Relaxed structures: I4/mcm Ta5Ge3(101) on Fm-3m Al(111)

1 cell of Ta5Ge3(101) on 8 of Al(111), with [1-1-1] along [2-31]; the film is strained by −0.6% and −3.3% in the plane and +1.6% along its normal. The learned potential PET-MAD placed the film on the substrate, for up to three pairs of terminations. DFT then relaxed up to 6 Å on each side of the interface, with the rest of the substrate held and the rest of the film rigid, and the same atoms of each slab alone.

The interface (48 Al, 18 Ge and 30 Ta atoms), relaxed in r2SCAN+rVV10:
96
Lattice="-1.4063 7.3076 0 -7.0317 -2.4359 0 0 0 40.32" pbc="T T F"
Al -5.627 -1.633 7.171
Al -7.034 0.803 7.171
Al -4.221 0.803 7.171
Al -1.408 0.803 7.171
Al -5.627 3.239 7.171
Al -2.814 3.239 7.171
Al -4.221 5.675 7.171
Al -1.408 5.675 7.171
Al -7.03 -0.816 9.49
Al -4.217 -0.816 9.49
Al -5.624 1.62 9.49
Al -2.811 1.62 9.49
Al -7.03 4.056 9.49
Al -4.217 4.056 9.49
Al -1.405 4.056 9.49
Al -2.811 6.492 9.49
Al -5.625 0 11.786
Al -2.813 0 11.786
Al 0 0 11.786
Al -7.032 2.436 11.786
Al -4.219 2.436 11.786
Al -1.406 2.436 11.786
Al -5.625 4.872 11.786
Al -2.813 4.872 11.786
Al -5.625 -1.624 14.083
Al -7.032 0.812 14.083
Al -4.219 0.812 14.083
Al -1.406 0.812 14.083
Al -5.625 3.248 14.083
Al -2.813 3.248 14.083
Al -4.219 5.684 14.083
Al -1.406 5.684 14.083
Al -5.614 1.595 16.34
Al -6.992 4.022 16.337
Al -1.422 4.046 16.34
Al -2.804 6.488 16.302
Al -7.039 -0.784 16.421
Al -4.21 -0.821 16.361
Al -2.793 1.66 16.37
Al -4.208 4.072 16.379
Al -2.75 0.084 18.499
Al -7.068 2.132 18.531
Al -1.436 7.278 18.53
Al -5.625 -0.13 18.722
Al -4.389 2.34 18.653
Al -2.712 4.819 18.69
Al -5.372 4.991 18.718
Al -1.589 2.441 19.587
Ta -6.902 3.891 20.56
Ta -4.03 3.683 20.936
Ta -2.983 6.605 20.875
Ge -6.782 -1.235 21.011
Ge -3.483 1.097 21.012
Ta -6.089 1.318 21.166
Ge -1.491 4.623 21.664
Ta -4.262 -1.247 21.95
Ta -1.646 2.201 22.64
Ge -5.807 3.659 23.076
Ta -8.254 4.509 23.331
Ge -6.186 -0.233 23.415
Ta -3.4 4.609 23.397
Ta -4.272 1.641 23.617
Ge -2.343 -0.081 23.848
Ta -7.449 1.94 24.278
Ta -4.368 -1.417 24.935
Ge -2.435 3.033 25.368
Ta -0.497 1.329 25.617
Ge -5.629 0.752 25.766
Ta -2.825 5.628 25.766
Ta -4.963 3.332 25.898
Ge -7.402 4.16 26.16
Ta -3.11 0.748 26.579
Ta -7.566 1.76 27.28
Ge -4.681 5.655 27.698
Ta -5.715 -0.826 27.96
Ge -5.048 1.756 28.091
Ta -2.227 6.625 28.093
Ta -3.146 3.624 28.225
Ge -1.212 1.922 28.52
Ta -6.325 3.931 28.881
Ta -3.233 0.591 29.605
Ge -1.328 5.017 29.99
Ta -6.403 0.916 30.219
Ge -4.441 2.813 30.422
Ta -0.322 0.322 30.511
Ta -3.853 5.32 30.622
Ge -4.906 -1.187 30.693
Ta -1.975 2.747 31.341
Ta -6.409 3.693 31.886
Ta -4.548 1.1 32.349
Ta -2.093 5.554 32.671
Ta -6.492 -1.112 32.813
Ge -2.002 0.51 32.855
Ge -7.088 1.408 33.071
Ta -5.077 5.841 33.147
Ge -3.873 3.577 33.172

The strained slab of I4/mcm Ta5Ge3(101) alone (18 Ge and 30 Ta atoms), relaxed in r2SCAN+rVV10:
48
Lattice="-1.4063 7.3076 0 -7.0317 -2.4359 0 0 0 25.6" pbc="T T F"
Ta -6.926 3.964 6.52
Ge -6.785 -1.097 6.629
Ge -3.506 1.158 6.745
Ta -4.186 3.675 6.888
Ta -2.956 6.68 7.018
Ge -1.567 4.508 7.183
Ta -6.034 1.417 7.363
Ta -4.24 -1.2 7.817
Ta -1.613 2.195 8.429
Ge -5.768 3.705 9.029
Ta -8.231 4.493 9.069
Ta -3.331 4.617 9.23
Ge -6.187 -0.301 9.312
Ta -4.263 1.613 9.502
Ge -2.314 -0.09 9.715
Ta -7.429 1.906 10.112
Ta -4.341 -1.422 10.842
Ge -2.433 3.036 11.218
Ta -0.509 1.326 11.493
Ge -5.632 0.749 11.636
Ta -2.829 5.626 11.636
Ta -4.967 3.33 11.769
Ge -7.406 4.158 12.03
Ta -3.114 0.746 12.449
Ta -7.569 1.758 13.15
Ge -4.685 5.653 13.568
Ta -5.718 -0.828 13.83
Ge -5.051 1.754 13.961
Ta -2.23 6.623 13.963
Ta -3.15 3.622 14.095
Ge -1.215 1.92 14.39
Ta -6.329 3.929 14.751
Ta -3.236 0.589 15.475
Ge -1.332 5.015 15.86
Ta -6.407 0.914 16.089
Ge -4.445 2.811 16.292
Ta -0.325 0.32 16.381
Ta -3.857 5.318 16.492
Ge -4.909 -1.189 16.563
Ta -1.978 2.745 17.211
Ta -6.413 3.691 17.756
Ta -4.552 1.098 18.219
Ta -2.097 5.552 18.541
Ta -6.496 -1.114 18.683
Ge -2.006 0.508 18.726
Ge -7.092 1.406 18.941
Ge -3.877 3.575 19.042
Ta -5.08 5.839 19.017

The interface (48 Al, 18 Ge and 30 Ta atoms), relaxed in r2SCAN+rVV10:
96
Lattice="-1.4063 7.3076 0 -7.0317 -2.4359 0 0 0 40.32" pbc="T T F"
Al -5.627 -1.633 6.96
Al -7.034 0.803 6.96
Al -4.221 0.803 6.96
Al -1.408 0.803 6.96
Al -5.627 3.239 6.96
Al -2.814 3.239 6.96
Al -4.221 5.675 6.96
Al -1.408 5.675 6.96
Al -7.03 -0.816 9.279
Al -4.217 -0.816 9.279
Al -5.624 1.62 9.279
Al -2.811 1.62 9.279
Al -7.03 4.056 9.279
Al -4.217 4.056 9.279
Al -1.405 4.056 9.279
Al -2.811 6.492 9.279
Al -5.625 0 11.575
Al -2.813 0 11.575
Al 0 0 11.575
Al -7.032 2.436 11.575
Al -4.219 2.436 11.575
Al -1.406 2.436 11.575
Al -5.625 4.872 11.575
Al -2.813 4.872 11.575
Al -5.625 -1.624 13.872
Al -7.032 0.812 13.872
Al -4.219 0.812 13.872
Al -1.406 0.812 13.872
Al -5.625 3.248 13.872
Al -2.813 3.248 13.872
Al -4.219 5.684 13.872
Al -1.406 5.684 13.872
Al -6.995 -0.847 16.085
Al -4.209 -0.796 16.135
Al -5.635 1.635 16.111
Al -2.817 1.637 16.085
Al -1.396 4.128 16.117
Al -6.962 4.088 16.18
Al -4.198 4.146 16.227
Al -2.823 6.514 16.189
Al -1.243 2.532 18.194
Al -4.324 2.48 18.267
Al -2.902 -0.154 18.432
Al -5.658 -0.048 18.391
Al -0.101 -0.032 18.4
Al -6.958 2.426 18.42
Al -2.991 4.684 18.895
Al -5.906 4.951 19.217
Ta -2.678 1.895 20.23
Ta -8.051 3.291 20.666
Ta -5.19 3.017 21.012
Ge -4.672 0.456 21.11
Ge -0.724 0.622 21.155
Ta -4.058 6.108 21.17
Ta -7.207 0.735 21.52
Ge -2.642 4.015 21.89
Ta -5.33 -1.841 22.181
Ta -2.759 1.548 22.954
Ge -6.932 3.03 23.234
Ta -2.349 6.312 23.526
Ge -7.301 -0.88 23.649
Ta -4.538 3.968 23.609
Ta -5.405 1.013 23.857
Ge -3.474 -0.734 24.066
Ta -1.524 3.758 24.505
Ta -6.903 5.253 25.166
Ge -3.56 2.415 25.598
Ta -1.631 0.687 25.857
Ge -6.762 0.117 25.989
Ta -3.958 4.994 25.99
Ta -6.096 2.698 26.122
Ge -1.504 5.961 26.383
Ta -4.243 0.113 26.802
Ta -1.667 3.561 27.504
Ge -5.815 5.02 27.921
Ta -6.848 -1.46 28.184
Ge -6.169 1.128 28.308
Ta -3.371 6.014 28.312
Ta -4.276 2.998 28.451
Ge -2.347 1.303 28.722
Ta -7.462 3.289 29.103
Ta -4.361 -0.011 29.879
Ge -2.473 4.365 30.198
Ta -7.503 0.323 30.465
Ge -5.561 2.216 30.65
Ta -1.424 -0.294 30.664
Ta -4.969 4.76 30.8
Ge -6.033 -1.812 30.921
Ta -3.054 2.111 31.615
Ta -7.617 3.103 32.091
Ta -5.699 0.438 32.556
Ge -3.244 -0.35 32.745
Ta -3.129 4.837 32.887
Ta -0.728 0.657 32.957
Ge -5.14 3.106 33.108
Ge -1.129 3.2 33.338

The strained slab of I4/mcm Ta5Ge3(101) alone (18 Ge and 30 Ta atoms), relaxed in r2SCAN+rVV10:
48
Lattice="-1.4063 7.3076 0 -7.0317 -2.4359 0 0 0 26.88" pbc="T T F"
Ta -2.739 2.044 6.873
Ta -7.929 3.331 7.427
Ge -4.686 0.485 7.539
Ge -0.722 0.7 7.541
Ta -5.204 3.046 7.907
Ta -4.074 6.179 7.995
Ta -7.162 0.803 8.319
Ge -2.61 4.093 8.484
Ta -5.351 -1.792 8.827
Ta -2.72 1.602 9.485
Ge -6.889 3.11 10.005
Ta -2.308 6.386 10.128
Ge -7.287 -0.838 10.335
Ta -4.476 4.043 10.297
Ta -5.374 1.052 10.527
Ge -3.435 -0.661 10.736
Ta -1.501 3.817 11.173
Ta -6.862 5.318 11.859
Ge -3.523 2.474 12.269
Ta -1.596 0.755 12.531
Ge -6.726 0.185 12.664
Ta -3.923 5.062 12.664
Ta -6.061 2.766 12.796
Ge -1.468 6.03 13.058
Ta -4.208 0.182 13.477
Ta -1.631 3.629 14.178
Ge -5.779 5.088 14.596
Ta -6.812 -1.392 14.858
Ge -6.133 1.196 14.982
Ta -3.335 6.082 14.986
Ta -4.24 3.067 15.126
Ge -2.311 1.371 15.397
Ta -7.426 3.358 15.777
Ta -4.325 0.057 16.553
Ge -2.437 4.434 16.872
Ta -7.468 0.391 17.139
Ta -1.389 -0.226 17.339
Ge -5.525 2.284 17.325
Ta -4.933 4.828 17.474
Ge -5.997 -1.744 17.596
Ta -3.018 2.179 18.29
Ta -7.582 3.172 18.765
Ta -5.663 0.507 19.23
Ge -3.209 -0.282 19.419
Ta -0.692 0.725 19.632
Ta -3.094 4.905 19.561
Ge -5.104 3.175 19.783
Ge -1.094 3.268 20.012

The interface (48 Al, 18 Ge and 30 Ta atoms), relaxed in r2SCAN+rVV10:
96
Lattice="-1.4063 7.3076 0 -7.0317 -2.4359 0 0 0 40.32" pbc="T T F"
Al -5.627 -1.633 6.904
Al -7.034 0.803 6.904
Al -4.221 0.803 6.904
Al -1.408 0.803 6.904
Al -5.627 3.239 6.904
Al -2.814 3.239 6.904
Al -4.221 5.675 6.904
Al -1.408 5.675 6.904
Al -7.03 -0.816 9.222
Al -4.217 -0.816 9.222
Al -5.624 1.62 9.222
Al -2.811 1.62 9.222
Al -7.03 4.056 9.222
Al -4.217 4.056 9.222
Al -1.405 4.056 9.222
Al -2.811 6.492 9.222
Al -5.625 0 11.519
Al -2.813 0 11.519
Al 0 0 11.519
Al -7.032 2.436 11.519
Al -4.219 2.436 11.519
Al -1.406 2.436 11.519
Al -5.625 4.872 11.519
Al -2.813 4.872 11.519
Al -5.625 -1.624 13.815
Al -7.032 0.812 13.815
Al -4.219 0.812 13.815
Al -1.406 0.812 13.815
Al -5.625 3.248 13.815
Al -2.813 3.248 13.815
Al -4.219 5.684 13.815
Al -1.406 5.684 13.815
Al -4.211 -0.829 16.002
Al -7.026 -0.842 16.091
Al -2.831 1.634 16.122
Al -5.613 1.66 16.098
Al -7.039 4.085 16.091
Al -4.197 4.05 16.135
Al -1.418 4.058 16.066
Al -2.765 6.47 16.106
Al -5.583 0.016 18.184
Al -2.795 -0.03 18.232
Al -7.119 2.345 18.303
Al -1.42 2.39 18.311
Al -5.572 4.871 18.307
Al -2.808 4.893 18.455
Al -6.964 -2.403 18.678
Al -4.232 2.515 19.157
Ta -4.276 -0.65 20.477
Ge -2.297 1.064 20.54
Ta -6.651 3.698 20.531
Ge -6.133 1.139 20.607
Ta -1.732 3.725 20.728
Ge -4.052 4.772 21.149
Ta -6.895 -1.217 21.537
Ta -4.29 2.294 22.15
Ge -1.444 6.131 22.52
Ta -2.459 -0.292 22.884
Ta -6.033 4.657 22.925
Ge -1.806 2.267 22.953
Ta -6.922 1.703 23.16
Ge -4.98 -0.007 23.367
Ta -3.059 4.452 23.796
Ta -6.996 -1.342 24.453
Ge -5.067 3.098 24.893
Ta -3.134 1.392 25.16
Ge -1.236 3.246 25.305
Ta -5.455 5.698 25.271
Ta -7.597 3.402 25.431
Ge -2.999 6.663 25.691
Ta -5.738 0.815 26.109
Ta -3.162 4.263 26.811
Ge -5.903 -1.586 27.229
Ta -1.311 1.677 27.491
Ta -3.448 -0.616 27.624
Ge -7.676 1.823 27.622
Ta -5.774 3.691 27.756
Ge -3.837 1.994 28.017
Ta -1.923 6.438 28.413
Ta -5.864 0.667 29.146
Ge -3.922 5.097 29.545
Ta -1.982 3.391 29.749
Ta -2.898 0.4 29.968
Ge -7.126 2.896 29.996
Ta -6.463 5.4 30.055
Ge -0.455 1.329 30.315
Ta -4.645 2.87 30.812
Ta -2.088 6.213 31.498
Ge -4.746 0.366 31.857
Ta -7.278 1.233 31.978
Ta -2.212 1.489 32.31
Ta -4.826 5.451 32.258
Ta -6.454 -1.348 32.852
Ge -2.701 4.024 32.941
Ge -6.907 3.676 33.025
Ta -4.726 2.528 33.429

The strained slab of I4/mcm Ta5Ge3(101) alone (18 Ge and 30 Ta atoms), relaxed in r2SCAN+rVV10:
48
Lattice="-1.4063 7.3076 0 -7.0317 -2.4359 0 0 0 26.88" pbc="T T F"
Ge -6.26 1.274 6.949
Ge -2.258 1.267 7.065
Ta -6.715 3.846 7.185
Ta -4.288 -0.419 7.281
Ge -4.196 4.775 7.534
Ta -1.712 3.937 7.654
Ta -6.827 -1.122 8.137
Ta -4.312 2.315 8.614
Ge -1.376 6.208 9.26
Ta -2.452 -0.337 9.39
Ge -1.828 2.21 9.545
Ta -5.986 4.693 9.533
Ta -6.917 1.675 9.726
Ge -4.935 0.03 9.989
Ta -3.048 4.439 10.345
Ta -6.964 -1.315 11.092
Ge -5.046 3.114 11.491
Ta -3.116 1.404 11.732
Ge -1.229 3.277 11.885
Ta -5.434 5.707 11.879
Ta -7.57 3.429 12.042
Ge -2.983 6.687 12.285
Ta -5.723 0.839 12.703
Ta -3.146 4.287 13.405
Ge -5.888 -1.562 13.823
Ta -1.295 1.701 14.085
Ta -3.433 -0.592 14.218
Ge -7.66 1.847 14.216
Ta -5.759 3.715 14.35
Ge -3.822 2.018 14.611
Ta -1.907 6.462 15.007
Ta -5.849 0.691 15.74
Ge -3.907 5.121 16.139
Ta -1.966 3.415 16.343
Ta -2.883 0.424 16.562
Ge -7.11 2.92 16.59
Ta -6.447 5.424 16.649
Ge -0.44 1.353 16.909
Ta -4.63 2.894 17.407
Ta -2.072 6.237 18.093
Ge -4.731 0.39 18.451
Ta -7.263 1.257 18.573
Ta -2.197 1.513 18.905
Ta -4.811 5.475 18.852
Ta -6.439 -1.324 19.447
Ge -2.685 4.048 19.535
Ge -6.892 3.7 19.619
Ta -4.711 2.552 20.023
